Relaxed crystal structures

GdRhBi (F-43m), relaxed in r2SCAN:
{"group": "F-43m", "cell": {"a": 6.669}, "sites": [["Gd", "4a", 0, 0, 0], ["Rh", "4c", 0.25, 0.25, 0.25], ["Bi", "4b", 0.5, 0.5, 0.5]]}

GdRhAs (Pnma), relaxed in r2SCAN:
{"group": "Pnma", "cell": {"a": 6.948, "b": 4.195, "c": 7.738}, "sites": [["Gd", "4c", 0.0175, 0.25, 0.6902], ["Rh", "4c", 0.1473, 0.25, 0.0606], ["As", "4c", 0.7753, 0.25, 0.1116]]}

LaRhAs (P63/mmc), relaxed in PBE:
{"group": "P6_3/mmc", "cell": {"a": 4.291, "c": 8.356}, "sites": [["La", "2a", 0, 0, 0], ["Rh", "2c", "1/3", "2/3", 0.25], ["As", "2d", "1/3", "2/3", 0.75]]}

ScCoAs (Pnma), relaxed in r2SCAN:
{"group": "Pnma", "cell": {"a": 6.449, "b": 3.944, "c": 7.104}, "sites": [["Sc", "4c", 0.0085, 0.25, 0.6934], ["Co", "4c", 0.1499, 0.25, 0.0611], ["As", "4c", 0.7764, 0.25, 0.1138]]}

ScCoAs (Pnma), no spin, relaxed in r2SCAN:
{"group": "Pnma", "cell": {"a": 6.427, "b": 3.879, "c": 7.126}, "sites": [["Sc", "4c", 0.0157, 0.25, 0.691], ["Co", "4c", 0.1454, 0.25, 0.0624], ["As", "4c", 0.7747, 0.25, 0.1134]]}

ScIrAs (Pnma), relaxed in r2SCAN:
{"group": "Pnma", "cell": {"a": 6.524, "b": 4.033, "c": 7.495}, "sites": [["Sc", "4c", 0.0267, 0.25, 0.6812], ["Ir", "4c", 0.1558, 0.25, 0.0609], ["As", "4c", 0.767, 0.25, 0.1221]]}

ScRhAs (P-62m), relaxed in r2SCAN:
{"group": "P-62m", "cell": {"a": 6.59, "c": 3.907}, "sites": [["Sc", "3g", 0.5808, 0, 0.5], ["Rh", "3f", 0.2475, 0, 0], ["As", "2c", "1/3", "2/3", 0], ["As", "1b", 0, 0, 0.5]]}

LuRhAs (P-62m), relaxed in r2SCAN:
{"group": "P-62m", "cell": {"a": 6.771, "c": 3.961}, "sites": [["Lu", "3g", 0.5854, 0, 0.5], ["Rh", "3f", 0.2447, 0, 0], ["As", "2c", "1/3", "2/3", 0], ["As", "1b", 0, 0, 0.5]]}

YbRhAs (P-62m), relaxed in r2SCAN:
{"group": "P-62m", "cell": {"a": 6.812, "c": 4.041}, "sites": [["Yb", "3g", 0.5848, 0, 0.5], ["Rh", "3f", 0.2352, 0, 0], ["As", "2c", "1/3", "2/3", 0], ["As", "1b", 0, 0, 0.5]]}

YbIrAs (P-62m), relaxed in r2SCAN:
{"group": "P-62m", "cell": {"a": 6.734, "c": 4.109}, "sites": [["Yb", "3g", 0.5839, 0, 0.5], ["Ir", "3f", 0.2371, 0, 0], ["As", "2c", "1/3", "2/3", 0], ["As", "1b", 0, 0, 0.5]]}

YbIrAs (P-62m), no spin, relaxed in r2SCAN:
{"group": "P-62m", "cell": {"a": 6.736, "c": 4.099}, "sites": [["Yb", "3g", 0.5827, 0, 0.5], ["Ir", "3f", 0.2375, 0, 0], ["As", "2c", "1/3", "2/3", 0], ["As", "1b", 0, 0, 0.5]]}

LuIrAs (P-62m), relaxed in r2SCAN:
{"group": "P-62m", "cell": {"a": 6.638, "c": 4.116}, "sites": [["Lu", "3g", 0.5783, 0, 0.5], ["Ir", "3f", 0.2433, 0, 0], ["As", "2c", "1/3", "2/3", 0], ["As", "1b", 0, 0, 0.5]]}
